Relaxed structures from a DFT study of these cases:
- solid C16H48O2Si8 (SMILES C[Si](C)(C)O[Si]1(C)[Si](C)(C)[Si](C)(C)[Si](C)(O[Si](C)(C)C)[Si](C)(C)[Si]1(C)C); molecular crystal, 2 formula units per primitive cell
- gaseous C16H48O2Si8 (SMILES C[Si](C)(C)O[Si]1(C)[Si](C)(C)[Si](C)(C)[Si](C)(O[Si](C)(C)C)[Si](C)(C)[Si]1(C)C); 2 formula units per primitive cell

They can include metastable forms, forms that only their symmetry keeps from distorting, and reference structures, such as a clean host or a free molecule. Many lattices were held, and may come from another functional.

The crystal (C16H48O2Si8), relaxed in rev-vdW-DF2 with the lattice free:
{"group": "P2_1/c", "cell": {"a": 9.791, "b": 10.782, "c": 16.501, "beta": 118.55}, "sites": [["C", "4e", 0.0341, 0.705, 0.6682], ["C", "4e", 0.1048, 0.1578, 0.5187], ["C", "4e", 0.1516, 0.0569, 0.3602], ["C", "4e", 0.1566, 0.6193, 0.4297], ["C", "4e", 0.3252, 0.054, 0.1737], ["C", "4e", 0.3388, 0.0264, 0.7789], ["C", "4e", 0.3545, 0.6989, 0.0872], ["C", "4e", 0.4675, 0.6701, 0.8818], ["H", "4e", 0.011, 0.616, 0.0054], ["H", "4e", 0.0117, 0.6709, 0.7237], ["H", "4e", 0.0468, 0.5012, 0.8379], ["H", "4e", 0.0589, 0.6239, 0.6367], ["H", "4e", 0.0807, 0.6021, 0.461], ["H", "4e", 0.1058, 0.6968, 0.3805], ["H", "4e", 0.1129, 0.2389, 0.5613], ["H", "4e", 0.1397, 0.7371, 0.2004], ["H", "4e", 0.1543, 0.5355, 0.391], ["H", "4e", 0.164, 0.0782, 0.2986], ["H", "4e", 0.192, 0.0895, 0.5636], ["H", "4e", 0.204, 0.0619, 0.1182], ["H", "4e", 0.2528, 0.0008, 0.4072], ["H", "4e", 0.2591, 0.0478, 0.8066], ["H", "4e", 0.2886, 0.5496, 0.2284], ["H", "4e", 0.2912, 0.6237, 0.0382], ["H", "4e", 0.294, 0.7182, 0.1277], ["H", "4e", 0.329, 0.5179, 0.7221], ["H", "4e", 0.3435, 0.677, 0.8302], ["H", "4e", 0.3442, 0.1093, 0.7414], ["H", "4e", 0.3574, 0.1432, 0.211], ["H", "4e", 0.4649, 0.1604, 0.6554], ["H", "4e", 0.472, 0.6646, 0.1349], ["H", "4e", 0.4824, 0.5842, 0.9215], ["O", "4e", 0.2927, 0.2124, 0.9523], ["Si", "4e", 0.1341, 0.2013, 0.4177], ["Si", "4e", 0.3617, 0.6564, 0.5233], ["Si", "4e", 0.46, 0.0141, 0.1241], ["Si", "4e", 0.4712, 0.1886, 0.0405]]}

A free molecule (16 C, 48 H, 2 O and 8 Si atoms), relaxed in rev-vdW-DF2:
74
pbc="F F F"
H -4.906 -2.69 1.363
H -4.628 -3.963 2.574
H -3.692 -3.957 1.06
H -1.08 -4.046 2.825
H -2.044 -3.948 4.319
H -0.768 -2.748 4.004
H -2.831 -0.457 4.384
H -4.155 -1.613 4.661
H -4.301 -0.385 3.381
H 4.906 2.69 -1.363
H 4.628 3.963 -2.574
H 3.692 3.957 -1.06
H 1.08 4.046 -2.825
H 2.044 3.948 -4.319
H 0.768 2.748 -4.004
H 2.831 0.457 -4.384
H 4.155 1.613 -4.661
H 4.301 0.385 -3.381
H -4.445 -1.031 -0.524
H -4.078 0.641 -1.016
H -4.547 0.297 0.666
H 4.445 1.031 0.524
H 4.078 -0.641 1.016
H 4.547 -0.297 -0.666
H -0.524 -0.673 -3.959
H -2.036 0.09 -3.406
H -0.458 0.75 -2.892
H -2.929 -2.761 -2.347
H -1.926 -3.625 -1.155
H -1.373 -3.473 -2.842
H -1.798 3.412 2.685
H -2.249 1.768 3.205
H -3.267 2.642 2.034
H -2.243 3.127 -0.916
H -0.592 2.611 -1.363
H -0.828 3.944 -0.208
H 1.798 -3.412 -2.685
H 2.249 -1.768 -3.205
H 3.267 -2.642 -2.034
H 2.243 -3.127 0.916
H 0.592 -2.611 1.363
H 0.828 -3.944 0.208
H 0.524 0.673 3.959
H 2.036 -0.09 3.406
H 0.458 -0.75 2.892
H 2.929 2.761 2.347
H 1.926 3.625 1.155
H 1.373 3.473 2.842
O -1.987 -1.397 1.507
O 1.987 1.397 -1.507
C -4.13 -3.311 1.838
C -1.561 -3.349 3.53
C -3.597 -1.07 3.881
C 4.13 3.311 -1.838
C 1.561 3.349 -3.53
C 3.597 1.07 -3.881
C -3.976 -0.089 -0.195
C 3.976 0.089 0.195
C -1.011 -0.178 -3.102
C -1.892 -2.948 -2.024
C -2.225 2.454 2.344
C -1.222 2.967 -0.533
C 2.225 -2.454 -2.344
C 1.222 -2.967 0.533
C 1.011 0.178 3.102
C 1.892 2.948 2.024
Si -2.809 -2.257 2.659
Si 2.809 2.257 -2.659
Si -2.142 -0.325 0.229
Si 2.142 0.325 -0.229
Si -1.009 -1.32 -1.584
Si -1.206 1.732 0.909
Si 1.206 -1.732 -0.909
Si 1.009 1.32 1.584

A free molecule (16 C, 48 H, 2 O and 8 Si atoms), relaxed in rev-vdW-DF2:
74
pbc="F F F"
H -4.883 -2.766 1.503
H -4.545 -4.095 2.636
H -3.762 -4.069 1.038
H -0.52 -3.096 3.728
H -0.987 -4.323 2.525
H -1.809 -4.264 4.104
H -2.425 -0.727 4.364
H -3.754 -1.846 4.75
H -3.991 -0.575 3.528
H 3.551 3.967 -0.597
H 3.35 4.959 -2.061
H 1.931 4.536 -1.074
H 1.88 3.715 -4.579
H 1.284 2.039 -4.498
H 0.492 3.314 -3.54
H 4.157 1.024 -3.669
H 4.726 2.702 -3.84
H 5.006 1.82 -2.32
H -4.551 -0.015 0.596
H -4.375 -1.314 -0.616
H -4.099 0.385 -1.078
H 4.391 1.252 0.473
H 4.101 -0.402 1.064
H 4.563 -0.136 -0.637
H -0.503 -0.744 -4.046
H -2.053 -0.073 -3.478
H -0.514 0.689 -2.991
H -2.743 -2.971 -2.417
H -1.693 -3.756 -1.21
H -1.144 -3.591 -2.898
H -1.995 3.264 2.616
H -2.387 1.61 3.149
H -3.415 2.425 1.943
H -0.663 2.485 -1.388
H -0.963 3.816 -0.244
H -2.337 2.951 -0.976
H 2.019 -3.154 -2.929
H 2.368 -1.442 -3.28
H 3.435 -2.364 -2.192
H 1.118 -3.99 -0.044
H 2.467 -3.116 0.723
H 0.783 -2.763 1.2
H 0.414 0.416 3.899
H 1.983 -0.216 3.339
H 0.461 -0.928 2.732
H 2.745 2.733 2.512
H 1.704 3.653 1.398
H 1.144 3.295 3.051
O -1.91 -1.601 1.4
O 1.931 1.438 -1.541
C -4.093 -3.436 1.877
C -1.375 -3.645 3.302
C -3.262 -1.297 3.931
C 2.891 4.158 -1.46
C 1.466 2.949 -3.904
C 4.282 1.98 -3.135
C -3.96 -0.353 -0.27
C 3.97 0.27 0.199
C -1.009 -0.274 -3.186
C -1.698 -3.089 -2.087
C -2.374 2.285 2.279
C -1.319 2.825 -0.573
C 2.385 -2.211 -2.491
C 1.435 -3.01 0.349
C 0.951 0.013 3.024
C 1.702 2.89 2.191
Si -2.653 -2.47 2.597
Si 2.636 2.604 -2.482
Si -2.117 -0.5 0.156
Si 2.13 0.397 -0.244
Si -0.921 -1.404 -1.663
Si -1.292 1.593 0.875
Si 1.321 -1.683 -1.004
Si 0.922 1.261 1.591
